Relaxed structures: P63/mmc V2AlC(0001) on I-42d AgInSe2(101)

12 cells of V2AlC(0001) on 2 of AgInSe2(101), with [5-4-10] along [11-1]; the film is strained by −1.6% and −4.1% in the plane and +1.6% along its normal. The learned potential PET-MAD placed the film on the substrate, for up to three pairs of terminations. DFT then relaxed up to 6 Å on each side of the interface, with the rest of the substrate held and the rest of the film rigid, and the same atoms of each slab alone.

The interface (20 Ag, 24 Al, 24 C, 20 In, 40 Se and 48 V atoms), relaxed in r2SCAN+rVV10:
176
Lattice="-3.0641 6.639 0 -9.1924 -6.639 0 0 0 51.84" pbc="T T F"
Se -8.095 1.218 6.675
Se -1.967 1.218 6.675
Ag -6.25 -0.261 7.38
Ag -3.186 6.378 7.38
Ag -9.507 -4.095 8.102
Ag -6.442 2.544 8.102
Se -10.563 -1.578 8.446
Se -4.435 -1.578 8.446
In -9.094 0.571 8.944
In -2.965 0.571 8.944
Se -7.559 -4.095 9.77
Se -4.495 2.544 9.77
In -6.108 -2.016 10.406
In -3.044 4.623 10.406
Se -7.665 -0.053 11.049
Se -1.537 -0.053 11.049
Ag -9.192 -4.675 11.76
Ag -6.128 1.964 11.76
Se -10.757 -2.661 12.439
Se -4.629 -2.661 12.439
Ag -9.192 -0.648 13.119
Ag -3.064 -0.648 13.119
Se -7.66 -5.259 13.827
Se -4.596 1.38 13.827
In -6.128 -3.261 14.478
In -3.064 3.378 14.478
Se -7.628 -1.247 15.158
Se -4.564 5.392 15.158
In -9.192 -5.873 15.837
In -6.128 0.766 15.837
Se -7.66 2.764 16.488
Se -1.532 2.764 16.488
Ag -9.192 -1.846 17.196
Ag -3.064 -1.846 17.196
Se -10.757 0.167 17.876
Se -4.629 0.167 17.876
Ag -9.192 2.18 18.555
Ag -3.064 2.18 18.555
Se -7.66 -2.43 19.264
Se -4.596 4.209 19.264
In -6.128 -0.432 19.915
In -3.064 6.207 19.915
Se -7.628 1.581 20.594
Se -1.5 1.581 20.594
In -9.192 -3.045 21.274
In -6.128 3.594 21.274
Se -10.725 -1.046 21.924
Se -4.596 -1.046 21.924
Ag -9.192 0.982 22.633
Ag -3.064 0.982 22.633
Se -7.693 -3.644 23.312
Se -4.629 2.995 23.312
Ag -6.128 -1.63 23.992
Ag -3.064 5.009 23.992
Se -7.66 0.398 24.7
Se -1.532 0.398 24.7
In -9.192 -4.243 25.351
In -6.128 2.396 25.351
Se -10.692 -2.229 26.031
Se -4.564 -2.229 26.031
In -9.192 -0.216 26.71
In -3.064 -0.216 26.71
Se -7.66 -4.857 27.361
Se -4.596 1.782 27.361
Ag -6.331 -2.678 27.897
Ag -3.307 4.081 28.082
Se -7.801 -0.775 28.778
Se -2.059 -0.952 29.036
Ag -9.055 -6.183 29.173
Ag -6.129 1.161 29.369
Se -1.372 2.776 29.443
Se -7.639 3.3 29.796
In -10.17 -1.287 30.081
In -3.393 -1.72 31.558
In -2.035 2.004 31.733
In -8.668 2.201 31.802
Se -8.249 -5.424 32.08
Se -8.012 -1.564 32.133
Se -5.422 0.569 32.053
Se -3.448 4.702 32.134
V -7.156 0.197 33.907
V -9.207 -4.217 34.036
V -4.605 -0.88 34.008
V -11.993 -0.323 33.991
V -4.883 1.885 34.027
V -5.124 4.648 34.016
V -6.878 -2.566 34.055
V -9.459 -1.453 34.062
V -2.312 0.812 34.1
V -9.76 1.346 34.069
V -7.434 3.051 34.087
V -2.564 3.531 34.064
C -6.231 -1.069 35.129
C -1.366 -0.52 35.142
C -8.778 0.023 35.133
C -6.483 1.69 35.123
C -8.276 -5.489 35.22
C -5.961 -3.851 35.218
C -8.512 -2.734 35.172
C -3.665 -2.159 35.2
C -11.09 -1.624 35.177
C -3.939 0.594 35.151
C -1.618 2.236 35.216
C -4.183 3.363 35.168
V -7.575 -4.017 36.346
V -10.137 -2.919 36.331
V -5.291 -2.353 36.334
V -7.829 -1.249 36.318
V -2.991 -0.707 36.319
V -10.393 -0.17 36.328
V -5.553 0.399 36.304
V -0.689 0.931 36.337
V -8.072 1.471 36.302
V -3.258 2.061 36.333
V -5.792 3.16 36.319
V -3.506 4.827 36.328
Al -9.185 -4.228 38.506
Al -6.887 -2.568 38.506
Al -9.44 -1.462 38.506
Al -4.588 -0.909 38.506
Al -11.993 -0.355 38.506
Al -7.142 0.198 38.506
Al -2.29 0.751 38.506
Al -9.695 1.304 38.506
Al -4.844 1.858 38.506
Al -7.397 2.964 38.506
Al -2.546 3.518 38.506
Al -5.099 4.624 38.506
V -7.578 -4.034 40.673
V -10.131 -2.927 40.673
V -5.28 -2.374 40.673
V -7.833 -1.267 40.673
V -2.982 -0.714 40.673
V -10.386 -0.161 40.673
V -5.535 0.392 40.673
V -0.683 0.946 40.673
V -8.088 1.499 40.673
V -3.237 2.052 40.673
V -5.79 3.159 40.673
V -3.492 4.819 40.673
C -8.262 -5.505 41.837
C -5.963 -3.845 41.837
C -8.517 -2.739 41.837
C -3.665 -2.186 41.837
C -11.07 -1.632 41.837
C -6.219 -1.079 41.837
C -1.367 -0.526 41.837
C -8.772 0.027 41.837
C -3.921 0.581 41.837
C -6.474 1.687 41.837
C -1.623 2.24 41.837
C -4.176 3.347 41.837
V -9.203 -4.21 42.983
V -6.905 -2.551 42.983
V -9.458 -1.444 42.983
V -4.606 -0.891 42.983
V -12.011 -0.338 42.983
V -7.16 0.216 42.983
V -2.308 0.769 42.983
V -9.713 1.322 42.983
V -4.862 1.875 42.983
V -7.415 2.982 42.983
V -2.564 3.535 42.983
V -5.117 4.642 42.983
Al -7.598 -4.02 45.193
Al -10.152 -2.913 45.193
Al -5.3 -2.36 45.193
Al -7.854 -1.254 45.193
Al -3.002 -0.7 45.193
Al -10.407 -0.147 45.193
Al -5.556 0.406 45.193
Al -0.704 0.959 45.193
Al -8.109 1.513 45.193
Al -3.258 2.066 45.193
Al -5.811 3.172 45.193
Al -3.513 4.832 45.193

The strained slab of P63/mmc V2AlC(0001) alone (24 Al, 24 C and 48 V atoms), relaxed in r2SCAN+rVV10:
96
Lattice="-3.0641 6.639 0 -9.1924 -6.639 0 0 0 25.6" pbc="T T F"
V -9.215 -4.204 7.236
V -6.917 -2.543 7.236
V -9.47 -1.438 7.236
V -4.619 -0.884 7.236
V -12.024 -0.33 7.236
V -7.172 0.222 7.236
V -2.321 0.775 7.236
V -9.726 1.329 7.236
V -4.875 1.882 7.236
V -7.428 2.988 7.236
V -2.576 3.542 7.236
V -5.13 4.649 7.236
C -8.275 -5.5 8.325
C -5.977 -3.841 8.325
C -8.531 -2.734 8.325
C -3.679 -2.181 8.325
C -11.084 -1.628 8.324
C -6.232 -1.074 8.325
C -1.381 -0.521 8.325
C -8.786 0.032 8.324
C -3.935 0.585 8.324
C -6.488 1.692 8.324
C -1.636 2.245 8.325
C -4.19 3.352 8.324
V -7.594 -4.032 9.498
V -10.147 -2.925 9.497
V -5.296 -2.372 9.498
V -7.849 -1.266 9.497
V -2.998 -0.713 9.498
V -10.402 -0.16 9.497
V -5.551 0.394 9.498
V -0.699 0.947 9.498
V -8.104 1.5 9.497
V -3.253 2.054 9.497
V -5.806 3.16 9.498
V -3.508 4.82 9.498
Al -9.194 -4.231 11.682
Al -6.896 -2.571 11.682
Al -9.449 -1.464 11.682
Al -4.597 -0.911 11.682
Al -12.002 -0.358 11.682
Al -7.151 0.195 11.682
Al -2.299 0.749 11.682
Al -9.704 1.302 11.682
Al -4.853 1.855 11.682
Al -7.406 2.962 11.682
Al -2.555 3.515 11.682
Al -5.108 4.621 11.682
V -7.587 -4.036 13.849
V -10.14 -2.93 13.849
V -5.288 -2.376 13.849
V -7.842 -1.27 13.849
V -2.99 -0.717 13.849
V -10.395 -0.163 13.849
V -5.544 0.39 13.849
V -0.692 0.943 13.849
V -8.097 1.496 13.849
V -3.246 2.05 13.849
V -5.799 3.156 13.849
V -3.501 4.816 13.849
C -8.271 -5.508 15.013
C -5.972 -3.848 15.013
C -8.526 -2.741 15.013
C -3.674 -2.188 15.013
C -11.079 -1.635 15.013
C -6.228 -1.082 15.013
C -1.376 -0.528 15.013
C -8.781 0.025 15.013
C -3.93 0.578 15.013
C -6.483 1.685 15.013
C -1.631 2.238 15.013
C -4.185 3.344 15.013
V -9.212 -4.213 16.159
V -6.913 -2.553 16.159
V -9.467 -1.447 16.159
V -4.615 -0.893 16.159
V -12.02 -0.34 16.159
V -7.169 0.213 16.159
V -2.317 0.766 16.159
V -9.722 1.32 16.159
V -4.871 1.873 16.159
V -7.424 2.979 16.159
V -2.573 3.533 16.159
V -5.126 4.639 16.159
Al -7.607 -4.022 18.369
Al -10.161 -2.916 18.369
Al -5.309 -2.363 18.369
Al -7.863 -1.256 18.369
Al -3.011 -0.703 18.369
Al -10.416 -0.15 18.369
Al -5.565 0.404 18.369
Al -0.713 0.957 18.369
Al -8.118 1.51 18.369
Al -3.266 2.063 18.369
Al -5.82 3.17 18.369
Al -3.522 4.83 18.369

The interface (20 Ag, 24 Al, 24 C, 20 In, 40 Se and 48 V atoms), relaxed in r2SCAN+rVV10:
176
Lattice="-3.0641 6.639 0 -9.1924 -6.639 0 0 0 51.84" pbc="T T F"
Se -10.577 -1.464 6.531
Se -4.449 -1.464 6.531
Se -7.699 -3.959 7.442
Se -4.635 2.68 7.442
In -9.591 0.447 7.818
In -3.463 0.447 7.818
In -6.147 -2.094 8.342
In -3.083 4.545 8.342
Se -7.48 0.036 9.192
Se -1.351 0.036 9.192
Ag -8.964 -4.461 9.675
Ag -5.9 2.178 9.675
Se -10.789 -2.676 10.426
Se -4.661 -2.676 10.426
Ag -9.208 -0.668 11.069
Ag -3.079 -0.668 11.069
Se -7.66 -5.259 11.826
Se -4.596 1.38 11.826
In -6.128 -3.261 12.477
In -3.064 3.378 12.477
Se -7.628 -1.247 13.157
Se -4.564 5.392 13.157
In -9.192 -5.873 13.836
In -6.128 0.766 13.836
Se -7.66 2.764 14.487
Se -1.532 2.764 14.487
Ag -9.192 -1.846 15.195
Ag -3.064 -1.846 15.195
Se -10.757 0.167 15.875
Se -4.629 0.167 15.875
Ag -9.192 2.18 16.555
Ag -3.064 2.18 16.555
Se -7.66 -2.43 17.263
Se -4.596 4.209 17.263
In -6.128 -0.432 17.914
In -3.064 6.207 17.914
Se -7.628 1.581 18.593
Se -1.5 1.581 18.593
In -9.192 -3.045 19.273
In -6.128 3.594 19.273
Se -10.725 -1.046 19.924
Se -4.596 -1.046 19.924
Ag -9.192 0.982 20.632
Ag -3.064 0.982 20.632
Se -7.693 -3.644 21.311
Se -4.629 2.995 21.311
Ag -6.128 -1.63 21.991
Ag -3.064 5.009 21.991
Se -7.66 0.398 22.699
Se -1.532 0.398 22.699
In -9.192 -4.243 23.35
In -6.128 2.396 23.35
Se -10.692 -2.229 24.03
Se -4.564 -2.229 24.03
In -9.192 -0.216 24.709
In -3.064 -0.216 24.709
Se -7.66 -4.857 25.36
Se -4.596 1.782 25.36
Ag -6.128 -2.828 26.068
Ag -3.064 3.811 26.068
Se -7.693 -0.815 26.748
Se -1.565 -0.815 26.748
Ag -9.192 -5.441 27.427
Ag -6.128 1.198 27.427
Se -7.571 3.272 28.079
Se -1.568 3.175 28.241
In -9.275 -1.414 28.689
In -2.828 -1.449 29.003
Se -10.791 0.537 29.49
Se -4.511 0.609 29.584
In -3.835 3.224 29.638
In -6.264 -3.979 29.828
Se -7.395 -1.738 30.477
Ag -3.388 -0.408 31.91
Ag -6.064 0.37 31.906
Ag -9.255 -2.532 32.038
Ag -11.046 -0.341 31.962
Se -1.039 1.37 32.294
Se -8.411 2.028 32.285
Se -4.499 3.663 32.336
V -6.965 -4.957 34.211
V -4.712 -3.256 34.229
V -7.268 -2.151 34.219
V -2.425 -1.623 34.21
V -7.494 0.62 34.213
V -2.632 1.131 34.206
V -5.187 2.233 34.209
V -2.897 3.952 34.191
V -9.586 -3.843 34.284
V -9.843 -1.064 34.29
V -4.934 -0.507 34.27
V -0.088 0.097 34.261
C -7.929 -3.636 35.314
C -5.655 -1.975 35.342
C -8.189 -0.861 35.328
C -3.589 2.462 35.318
C -6.141 3.544 35.327
C -3.858 5.223 35.317
C -10.491 -2.522 35.394
C -3.334 -0.312 35.375
C -10.745 0.252 35.393
C -5.896 0.784 35.367
C -1.057 1.34 35.425
C -8.447 1.908 35.372
V -8.611 -5.091 36.536
V -6.331 -3.432 36.508
V -8.857 -2.334 36.519
V -4.022 -1.79 36.516
V -11.444 -1.23 36.529
V -6.585 -0.682 36.517
V -1.733 -0.144 36.522
V -9.121 0.433 36.523
V -4.279 0.999 36.511
V -6.827 2.092 36.507
V -2.006 2.657 36.524
V -4.531 3.751 36.501
Al -7.02 -4.9 38.699
Al -9.574 -3.793 38.699
Al -4.722 -3.24 38.699
Al -7.276 -2.134 38.699
Al -2.424 -1.58 38.699
Al -9.829 -1.027 38.699
Al -4.977 -0.474 38.699
Al -0.126 0.079 38.699
Al -7.531 0.633 38.699
Al -2.679 1.186 38.699
Al -5.233 2.292 38.699
Al -2.935 3.952 38.699
V -8.627 -5.094 40.866
V -6.329 -3.435 40.866
V -8.883 -2.328 40.866
V -4.031 -1.775 40.866
V -11.436 -1.222 40.866
V -6.584 -0.668 40.866
V -1.733 -0.115 40.866
V -9.138 0.438 40.866
V -4.286 0.991 40.866
V -6.84 2.098 40.866
V -1.988 2.651 40.866
V -4.542 3.758 40.866
C -7.943 -3.623 42.029
C -10.497 -2.516 42.029
C -5.645 -1.963 42.029
C -8.199 -0.857 42.029
C -3.347 -0.303 42.029
C -10.752 0.25 42.029
C -5.901 0.803 42.029
C -1.049 1.356 42.029
C -8.454 1.91 42.029
C -3.602 2.463 42.029
C -6.156 3.569 42.029
C -3.858 5.229 42.029
V -7.002 -4.918 43.175
V -9.556 -3.811 43.175
V -4.704 -3.258 43.175
V -7.258 -2.151 43.175
V -2.406 -1.598 43.175
V -9.811 -1.045 43.175
V -4.959 -0.492 43.175
V -0.108 0.062 43.175
V -7.513 0.615 43.175
V -2.661 1.168 43.175
V -5.215 2.275 43.175
V -2.917 3.934 43.175
Al -8.606 -5.108 45.385
Al -6.308 -3.448 45.385
Al -8.862 -2.342 45.385
Al -4.01 -1.789 45.385
Al -11.415 -1.235 45.385
Al -6.564 -0.682 45.385
Al -1.712 -0.129 45.385
Al -9.117 0.424 45.385
Al -4.266 0.978 45.385
Al -6.819 2.084 45.385
Al -1.968 2.637 45.385
Al -4.521 3.744 45.385
